Relaxed structures from a DFT study of these cases:
- tetrakis(tert-butoxo)hafnium adsorbed on a full inhibitor layer of (dimethylamino)trimethylsilane (bound by SiMe3(NMe2) + H* → SiC3H9* + C2H7N; 2.5 per nm²) on amorphous HfO2 with 6.7 OH per nm²
- the reaction O-H* + Hf(OtBu)4 → O-Hf(OtBu)3* + tBuOH (Hf(OtBu)4 = tetrakis(tert-butoxo)hafnium) at a full inhibitor layer of (dimethylamino)trimethylsilane (bound by SiMe3(NMe2) + H* → SiC3H9* + C2H7N; 2.5 per nm²) on amorphous HfO2 with 6.7 OH per nm²
- the reaction O-[C3H9Si]* + Hf(OtBu)4 → O-Hf(OtBu)3* + [C3H9Si]OtBu (Hf(OtBu)4 = tetrakis(tert-butoxo)hafnium) at a full inhibitor layer of (dimethylamino)trimethylsilane (bound by SiMe3(NMe2) + H* → SiC3H9* + C2H7N; 2.5 per nm²) on amorphous HfO2 with 6.7 OH per nm²
- tetrakis(tert-butoxo)hafnium adsorbed on a full inhibitor layer of (dimethylamino)trimethylsilane (bound by SiMe3(NMe2) + H* → SiC3H9* + C2H7N; 2.5 per nm²), less one molecule per cell, on amorphous HfO2 with 6.7 OH per nm²
- the reaction O-H* + Hf(OtBu)4 → O-Hf(OtBu)3* + tBuOH (Hf(OtBu)4 = tetrakis(tert-butoxo)hafnium) at a full inhibitor layer of (dimethylamino)trimethylsilane (bound by SiMe3(NMe2) + H* → SiC3H9* + C2H7N; 2.5 per nm²), less one molecule per cell, on amorphous HfO2 with 6.7 OH per nm²
- the reaction O-[C3H9Si]* + Hf(OtBu)4 → O-Hf(OtBu)3* + [C3H9Si]OtBu (Hf(OtBu)4 = tetrakis(tert-butoxo)hafnium) at a full inhibitor layer of (dimethylamino)trimethylsilane (bound by SiMe3(NMe2) + H* → SiC3H9* + C2H7N; 2.5 per nm²), less one molecule per cell, on amorphous HfO2 with 6.7 OH per nm²

They can include metastable forms and reference structures, such as a clean host or a free molecule. Learned potentials proposed many of the starting structures, and made any amorphous part.

A slab (C6H30Hf28O63Si2), relaxed in r2SCAN+rVV10 with the first 49 atoms held:
129
Lattice="11.0452 0 0 -0.3012 10.8186 0 0 0 30" pbc="T T F"
H 3.936 6.808 6
O 4.147 7.473 6.655
H 0.503 1.544 7.021
H 2.618 3.776 7.005
O 1.034 0.885 7.479
O 1.971 3.436 7.627
H 6.892 8.544 7.691
O 1.544 9.102 7.87
O 9.528 8.735 8.066
Hf 3.057 7.979 8.209
H 4.377 10.627 8.22
O 2.018 6.307 8.3
O 4.565 9.685 8.312
O 6.901 8.257 8.61
Hf -0.088 9.996 8.559
O 10.165 4.413 8.75
Hf 2.333 1.742 8.914
O 4.261 1.958 8.916
Hf 1.026 4.792 8.981
H 6.879 6.044 8.958
O 9.872 0.572 9.287
O 6.962 5.309 9.578
O 7.571 2.533 9.751
Hf 8.725 8.243 9.782
O 1.72 0.124 9.932
Hf 5.617 9.168 10.042
O 1.548 3.061 10.13
Hf 8.717 4.309 10.109
O 3.958 7.954 10.117
Hf 5.618 2.347 10.356
O 9.403 6.454 10.389
O 10.53 9.066 10.431
O 5.564 0.263 10.567
Hf 8.797 1.012 10.78
O 7.66 9.826 10.836
O 0.983 5.385 10.872
O 5.046 4.194 10.951
O 6.887 7.56 10.973
O 9.74 2.813 11.216
Hf 6.206 5.764 11.69
O 1.466 8.172 11.661
Hf 0.733 10.249 11.7
Hf -0.152 6.857 11.828
Hf 0.517 3.438 11.92
O 7.726 4.499 11.956
O 4.279 2.079 12.061
O 6.846 1.814 12.203
Hf 3.387 7.977 12.179
O 5.192 9.052 12.168
O 9.967 0.175 12.261
O 0.995 1.492 12.349
O 4.181 6.122 12.348
Hf 5.16 0.298 12.629
O 10.292 5.045 12.602
O 2.787 10.187 12.55
Hf 7.387 8.705 12.741
Hf 4.044 3.956 12.821
O 9.409 8.104 12.789
O 2.076 3.988 13.153
O 6.754 6.896 13.473
O 6.702 10.471 13.48
Hf 7.493 3.15 13.592
O 5.811 4.311 13.607
O 0.446 9.914 13.731
O 0.379 6.887 13.926
Hf 10.789 1.072 13.995
O -0.058 3.164 14.216
O 3.001 8.111 14.242
O 8.863 1.744 14.272
O 4.47 0.063 14.529
Hf 10.23 5.164 14.587
Hf 10.146 8.613 14.748
O 8.29 4.706 14.823
O 7.95 8.782 14.831
Hf 2.249 10.084 14.755
O 3.884 2.805 14.895
H 5.796 4.891 14.94
O 6.549 1.903 15.048
Hf 7.9 0.153 15.141
O 1.561 1.236 15.078
Hf 1.874 3.343 15.117
O 3.22 5.231 15.114
Hf 7.423 6.717 15.375
Hf 1.907 6.823 15.379
O 9.623 10.536 15.401
O 9.461 6.855 15.631
O 0.763 5.049 15.815
O 5.881 5.336 15.866
O 0.992 8.64 15.869
Hf 4.863 1.418 15.962
O 3.09 10.771 16.691
O 6.205 10.808 16.691
Hf 4.192 4.834 16.88
O 6.604 7.735 16.902
H 6.072 9.892 16.995
H 10.44 3.042 17.24
O 2.532 3.472 17.179
O 2.942 6.576 17.201
H 2.754 0.067 17.4
H 0.143 1.44 17.381
O 5.116 2.934 17.465
H 5.994 7.262 17.483
H 6.002 3.039 17.826
C -0.034 2.385 17.903
H 7.762 4.269 18.039
H 3.034 7.089 18.006
H 8.227 5.949 18.285
Si 1.549 3.187 18.494
O 5.006 5.619 18.532
H 0.676 5.489 18.689
H 10.37 2.17 18.764
C 7.833 5.062 18.791
H 2.61 1.046 19.26
C 1.185 4.794 19.361
H 8.586 4.751 19.522
Si 6.203 5.46 19.64
C 2.448 2.047 19.667
H 2.103 5.27 19.718
H 3.428 2.456 19.922
H 6.647 7.88 19.884
H 0.544 4.622 20.229
H 5.737 3.108 20.327
H 1.882 1.93 20.595
C 6.382 7.068 20.567
C 5.776 4.08 20.827
H 5.447 7.339 21.064
H 4.8 4.251 21.289
H 7.159 7.011 21.332
H 6.514 4.007 21.631

A slab (C6H30Hf28O63Si2), relaxed in r2SCAN+rVV10 with the first 49 atoms held:
129
Lattice="11.0452 0 0 -0.3012 10.8186 0 0 0 30" pbc="T T F"
H 3.936 6.808 6
O 4.147 7.473 6.655
H 0.503 1.544 7.021
H 2.618 3.776 7.005
O 1.034 0.885 7.479
O 1.971 3.436 7.627
H 6.892 8.544 7.691
O 1.544 9.102 7.87
O 9.528 8.735 8.066
Hf 3.057 7.979 8.209
H 4.377 10.627 8.22
O 2.018 6.307 8.3
O 4.565 9.685 8.312
O 6.901 8.257 8.61
Hf -0.088 9.996 8.559
O 10.165 4.413 8.75
Hf 2.333 1.742 8.914
O 4.261 1.958 8.916
Hf 1.026 4.792 8.981
H 6.879 6.044 8.958
O 9.872 0.572 9.287
O 6.962 5.309 9.578
O 7.571 2.533 9.751
Hf 8.725 8.243 9.782
O 1.72 0.124 9.932
Hf 5.617 9.168 10.042
O 1.548 3.061 10.13
Hf 8.717 4.309 10.109
O 3.958 7.954 10.117
Hf 5.618 2.347 10.356
O 9.403 6.454 10.389
O 10.53 9.066 10.431
O 5.564 0.263 10.567
Hf 8.797 1.012 10.78
O 7.66 9.826 10.836
O 0.983 5.385 10.872
O 5.046 4.194 10.951
O 6.887 7.56 10.973
O 9.74 2.813 11.216
Hf 6.206 5.764 11.69
O 1.466 8.172 11.661
Hf 0.733 10.249 11.7
Hf -0.152 6.857 11.828
Hf 0.517 3.438 11.92
O 7.726 4.499 11.956
O 4.279 2.079 12.061
O 6.846 1.814 12.203
Hf 3.387 7.977 12.179
O 5.192 9.052 12.168
O 9.957 0.165 12.265
O 0.983 1.479 12.339
O 4.176 6.114 12.337
O 2.794 10.177 12.547
Hf 5.158 0.299 12.631
O 10.296 5.04 12.595
Hf 7.387 8.704 12.741
Hf 4.036 3.991 12.785
O 9.406 8.097 12.785
O 2.09 3.894 13.156
O 6.743 6.89 13.468
O 6.694 10.465 13.486
Hf 7.486 3.132 13.607
O 5.789 4.271 13.609
O 0.449 9.906 13.73
O 0.377 6.884 13.921
Hf 10.792 1.067 13.991
O -0.066 3.16 14.22
O 3.007 8.106 14.239
O 8.866 1.734 14.262
O 4.437 0.127 14.524
Hf 10.219 5.162 14.579
Hf 10.152 8.599 14.749
O 8.278 4.7 14.809
O 7.95 8.774 14.828
Hf 2.249 10.079 14.754
H 5.792 4.878 14.929
O 3.193 5.2 15.042
Hf 7.916 0.137 15.14
O 1.577 1.232 15.069
O 6.567 1.877 15.082
Hf 1.86 3.338 15.149
O 3.918 2.862 15.197
Hf 7.406 6.702 15.369
Hf 1.918 6.806 15.383
O 9.634 10.527 15.398
O 9.445 6.846 15.627
O 0.745 5.059 15.805
O 5.87 5.319 15.855
O 0.989 8.623 15.869
Hf 4.921 1.34 16.051
O 3.114 10.683 16.699
O 6.238 10.714 16.694
Hf 4.178 4.676 16.809
O 6.538 7.742 16.864
H 6.134 9.775 16.949
H 10.286 2.988 17.188
O 2.381 3.545 17.23
O 2.997 6.495 17.159
H 0.112 1.454 17.376
H 5.901 7.264 17.408
H 2.522 10.703 17.454
O 5.03 2.789 17.577
H 7.663 4.21 17.809
C 10.887 2.387 17.879
H 3.101 6.933 18.005
H 8.212 5.86 18.146
H 5.436 2.826 18.445
Si 1.347 3.308 18.502
O 4.956 5.411 18.516
H 0.409 5.593 18.529
C 7.814 4.948 18.602
H 10.236 2.128 18.719
H 8.59 4.567 19.271
C 0.857 4.931 19.272
H 2.537 1.294 19.352
Si 6.228 5.309 19.537
H 1.722 5.437 19.709
C 2.247 2.264 19.763
H 6.55 7.745 19.773
H 3.16 2.765 20.092
H 0.13 4.773 20.072
H 5.896 2.919 20.348
C 6.41 6.914 20.468
H 1.631 2.079 20.646
C 5.92 3.928 20.774
H 7.276 6.894 21.135
H 5.527 7.123 21.076
H 4.966 4.083 21.286
H 6.706 3.919 21.533

A slab (C22H66Hf29O67Si2), relaxed in r2SCAN+rVV10 with the first 49 atoms held:
186
Lattice="11.0452 0 0 -0.3012 10.8186 0 0 0 32.5" pbc="T T F"
H 3.936 6.808 6
O 4.147 7.473 6.655
H 0.503 1.544 7.021
H 2.618 3.776 7.005
O 1.034 0.885 7.479
O 1.971 3.436 7.627
H 6.892 8.544 7.691
O 1.544 9.102 7.869
O 9.528 8.735 8.066
Hf 3.057 7.979 8.209
H 4.377 10.627 8.22
O 2.018 6.307 8.3
O 4.565 9.685 8.312
O 6.901 8.257 8.61
Hf -0.088 9.996 8.559
O 10.165 4.413 8.75
Hf 2.333 1.742 8.914
O 4.261 1.958 8.916
Hf 1.026 4.792 8.981
H 6.879 6.044 8.958
O 9.872 0.572 9.287
O 6.962 5.309 9.578
O 7.571 2.533 9.751
Hf 8.725 8.243 9.782
O 1.72 0.124 9.932
Hf 5.617 9.168 10.042
O 1.548 3.061 10.13
Hf 8.717 4.309 10.109
O 3.958 7.954 10.117
Hf 5.618 2.347 10.356
O 9.403 6.454 10.389
O 10.53 9.066 10.431
O 5.564 0.263 10.567
Hf 8.797 1.012 10.78
O 7.66 9.826 10.836
O 0.983 5.385 10.872
O 5.046 4.194 10.951
O 6.887 7.56 10.973
O 9.74 2.813 11.216
Hf 6.206 5.764 11.69
O 1.466 8.172 11.661
Hf 0.733 10.249 11.7
Hf -0.152 6.857 11.828
Hf 0.517 3.438 11.92
O 7.726 4.499 11.956
O 4.279 2.079 12.061
O 6.846 1.814 12.203
Hf 3.387 7.977 12.179
O 5.192 9.052 12.168
O 9.962 0.175 12.262
O 0.994 1.492 12.34
O 4.189 6.126 12.358
Hf 5.177 0.305 12.629
O 10.284 5.046 12.604
O 2.78 10.184 12.557
Hf 7.388 8.701 12.742
Hf 4.058 3.948 12.835
O 9.407 8.102 12.789
O 2.081 4.023 13.14
O 6.754 6.896 13.486
O 6.718 10.473 13.47
Hf 7.479 3.164 13.596
O 5.809 4.328 13.654
O 0.44 9.906 13.726
O 0.368 6.878 13.932
Hf 10.78 1.067 13.984
O -0.055 3.16 14.193
O 2.999 8.095 14.241
O 8.863 1.759 14.289
O 4.489 0.031 14.522
Hf 10.217 5.16 14.59
Hf 10.143 8.613 14.749
Hf 2.256 10.082 14.736
O 3.866 2.764 14.799
O 7.945 8.779 14.832
O 8.271 4.715 14.854
O 1.565 1.227 15.038
O 6.539 1.894 15.015
Hf 7.897 0.158 15.14
Hf 1.875 3.332 15.081
H 5.753 4.906 15.136
O 3.209 5.199 15.186
Hf 7.415 6.724 15.389
Hf 1.903 6.808 15.368
O 9.619 10.536 15.396
O 9.452 6.855 15.639
O 0.744 5.022 15.818
Hf 4.851 1.44 15.925
O 0.986 8.635 15.866
O 5.839 5.385 16.029
O 6.515 0.02 16.698
O 3.1 10.81 16.662
O 6.66 7.806 16.924
Hf 4.096 4.832 17.012
H 6.084 9.921 17.001
O 2.548 3.358 17.137
O 2.869 6.619 17.219
H 0.839 0.683 17.319
H 10.741 1.995 17.261
H 2.803 0.091 17.405
O 5.136 2.947 17.415
H 6.144 7.36 17.601
H 6.008 3.047 17.81
C 0.454 1.522 17.896
H 2.649 6.938 18.106
H 0.405 7.498 18.198
H 2.403 9.059 18.231
H 7.012 5.065 18.313
H 0.146 4.662 18.444
Si 1.714 2.783 18.459
H 9.189 3.006 18.578
H 8.505 5.918 18.704
H 10.966 1.129 18.767
O 4.334 5.268 18.942
C 7.589 5.497 19.133
H 10.475 8.66 19.09
H 1.426 10.27 19.08
H 3.58 1.306 19.213
H 7.782 2.112 19.161
C 0.764 4.187 19.212
C 0.144 7.84 19.2
C 2.091 9.415 19.212
H 6.795 8.883 19.333
C 8.644 2.712 19.477
H 1.39 4.967 19.649
H 7.004 6.315 19.555
H 5.251 9.709 19.603
C 2.942 2.07 19.663
H 10.699 7.026 19.736
H 2.971 9.741 19.77
H 3.602 2.862 20.022
H 0.108 3.809 19.995
C 1.374 8.313 19.968
H 9.292 2.056 20.06
O 2.295 7.222 20.083
C 6.209 9.449 20.061
H 6.743 10.377 20.28
Si 8.046 4.223 20.406
H 2.441 1.625 20.528
Hf 3.867 6.207 20.58
H 10.109 5.47 20.961
O 5.259 7.464 20.996
H 7.921 7.669 21.187
O 6.691 3.828 21.265
C 5.99 8.632 21.332
H 0.374 9.719 21.254
C 0.97 8.808 21.352
C 9.334 4.972 21.544
H 5.229 1.654 21.572
H 7.654 1.298 21.71
H 0.372 8.067 21.882
C 7.33 8.21 21.927
H 1.855 9.04 21.949
H 4.234 9.746 21.92
H 1.191 3.537 21.953
O 3.319 5.088 22.084
H 9.833 4.253 22.196
H 8.866 5.728 22.179
H 7.9 9.086 22.248
H 4.479 3.096 22.269
H 0.87 6.012 22.333
C 5.257 2.349 22.413
C 5.181 9.42 22.356
C 6.608 3.04 22.471
C 7.709 1.984 22.556
H 8.706 2.427 22.586
H 5.726 10.306 22.685
H 2.443 2.66 22.845
H 7.17 7.56 22.79
C 1.73 3.482 22.9
C 2.442 4.807 23.169
H 4.971 8.795 23.227
H 5.06 1.792 23.333
C 1.421 5.931 23.269
H 7.58 1.403 23.473
H 5.971 4.8 23.531
H 1.924 6.882 23.461
H 1.014 3.266 23.697
C 6.696 3.996 23.657
H 7.694 4.431 23.728
H 0.706 5.748 24.075
H 3.959 3.897 24.423
C 3.248 4.722 24.461
H 6.484 3.476 24.594
H 3.801 5.649 24.623
H 2.582 4.564 25.312

A slab (C15H48Hf29O66Si), relaxed in r2SCAN+rVV10 with the first 49 atoms held:
159
Lattice="11.0452 0 0 -0.3012 10.8186 0 0 0 32.5" pbc="T T F"
H 3.936 6.808 6
O 4.147 7.473 6.655
H 0.503 1.544 7.021
H 2.618 3.776 7.005
O 1.034 0.885 7.479
O 1.971 3.436 7.627
H 6.892 8.544 7.691
O 1.544 9.102 7.869
O 9.528 8.735 8.066
Hf 3.057 7.979 8.209
H 4.377 10.627 8.22
O 2.018 6.307 8.3
O 4.565 9.685 8.312
O 6.901 8.257 8.61
Hf -0.088 9.996 8.559
O 10.165 4.413 8.75
Hf 2.333 1.742 8.914
O 4.261 1.958 8.916
Hf 1.026 4.792 8.981
H 6.879 6.044 8.958
O 9.872 0.572 9.287
O 6.962 5.309 9.578
O 7.571 2.533 9.751
Hf 8.725 8.243 9.782
O 1.72 0.124 9.932
Hf 5.617 9.168 10.042
O 1.548 3.061 10.13
Hf 8.717 4.309 10.109
O 3.958 7.954 10.117
Hf 5.618 2.347 10.356
O 9.403 6.454 10.389
O 10.53 9.066 10.431
O 5.564 0.263 10.567
Hf 8.797 1.012 10.78
O 7.66 9.826 10.836
O 0.983 5.385 10.872
O 5.046 4.194 10.951
O 6.887 7.56 10.973
O 9.74 2.813 11.216
Hf 6.206 5.764 11.69
O 1.466 8.172 11.661
Hf 0.733 10.249 11.7
Hf -0.152 6.857 11.828
Hf 0.517 3.438 11.92
O 7.726 4.499 11.956
O 4.279 2.079 12.061
O 6.846 1.814 12.203
Hf 3.387 7.977 12.179
O 5.192 9.052 12.168
O 9.968 0.175 12.261
O 0.998 1.492 12.348
O 4.183 6.125 12.351
Hf 5.157 0.298 12.628
O 10.288 5.044 12.598
O 2.787 10.186 12.553
Hf 7.386 8.704 12.741
Hf 4.045 3.954 12.824
O 9.408 8.104 12.791
O 2.074 4.009 13.153
O 6.752 6.897 13.47
O 6.702 10.472 13.477
Hf 7.49 3.154 13.589
O 5.812 4.316 13.613
O 0.448 9.913 13.733
O 0.376 6.884 13.928
Hf 10.788 1.07 13.992
O -0.056 3.16 14.205
O 2.996 8.113 14.248
O 8.862 1.747 14.273
O 4.469 0.072 14.529
Hf 10.231 5.161 14.583
O 3.874 2.796 14.838
O 8.289 4.709 14.828
Hf 10.145 8.614 14.751
O 7.942 8.778 14.835
Hf 2.252 10.085 14.757
O 6.55 1.909 15.048
H 5.782 4.895 14.978
Hf 7.897 0.155 15.136
O 1.561 1.239 15.074
Hf 1.878 3.34 15.106
O 3.232 5.247 15.135
Hf 7.433 6.708 15.369
Hf 1.899 6.818 15.386
O 9.617 10.537 15.399
O 9.468 6.852 15.63
O 0.759 5.028 15.809
Hf 4.854 1.449 15.947
O 5.872 5.353 15.892
O 0.984 8.646 15.877
O 3.107 10.792 16.69
O 6.195 10.805 16.679
Hf 4.173 4.886 16.918
O 6.667 7.694 16.942
H 6.037 9.884 16.951
O 2.557 3.455 17.166
O 2.829 6.563 17.243
H 2.82 0.024 17.448
H 10.676 2.288 17.363
O 5.127 2.982 17.435
H 0.703 0.912 17.556
H 6.159 7.173 17.578
H 6.022 3.131 17.756
C 0.349 1.82 18.047
H 2.709 6.998 18.108
Si 1.683 3.042 18.523
H 0.229 5.025 18.47
O 4.967 5.648 18.594
H 1.485 9.219 18.572
H 7.776 8.835 18.671
H 10.832 1.531 18.941
C 0.859 4.551 19.227
H 5.81 10.392 19.204
H 3.463 1.51 19.389
H 2.878 9.973 19.388
C 1.88 9.551 19.537
H 1.583 5.294 19.565
H 0.196 7.415 19.723
C 8.076 8.892 19.718
C 2.884 2.352 19.774
H 8.806 9.696 19.841
O 2.858 7.411 19.919
H 1.225 10.33 19.933
H 8.556 7.948 19.985
H 3.598 3.131 20.057
H 0.233 4.288 20.085
Hf 4.655 6.666 20.204
C 6.155 10.428 20.238
H 7.136 0.459 20.338
O 5.948 8.056 20.414
C 1.971 8.374 20.499
C 6.861 9.127 20.609
H 2.371 2.028 20.684
C 0.603 7.731 20.685
H 5.296 10.599 20.891
H -0.091 8.444 21.135
H 6.839 4.054 21.249
H 0.677 6.857 21.334
O 4.673 5.482 21.734
H 3.536 9.257 21.704
C 2.549 8.807 21.843
H 7.314 5.631 21.912
C 7.262 9.136 22.081
H 4.824 2.86 22.151
C 6.877 4.659 22.159
H 7.756 8.198 22.343
H 1.907 9.542 22.332
H 7.95 9.958 22.289
H 2.647 7.943 22.506
C 5.469 4.843 22.721
H 6.38 9.254 22.714
H 7.532 4.162 22.877
C 4.838 3.492 23.04
H 3.811 3.63 23.381
H 5.907 6.715 23.702
H 5.4 2.979 23.823
C 5.495 5.736 23.957
H 4.482 5.875 24.34
H 6.108 5.297 24.747
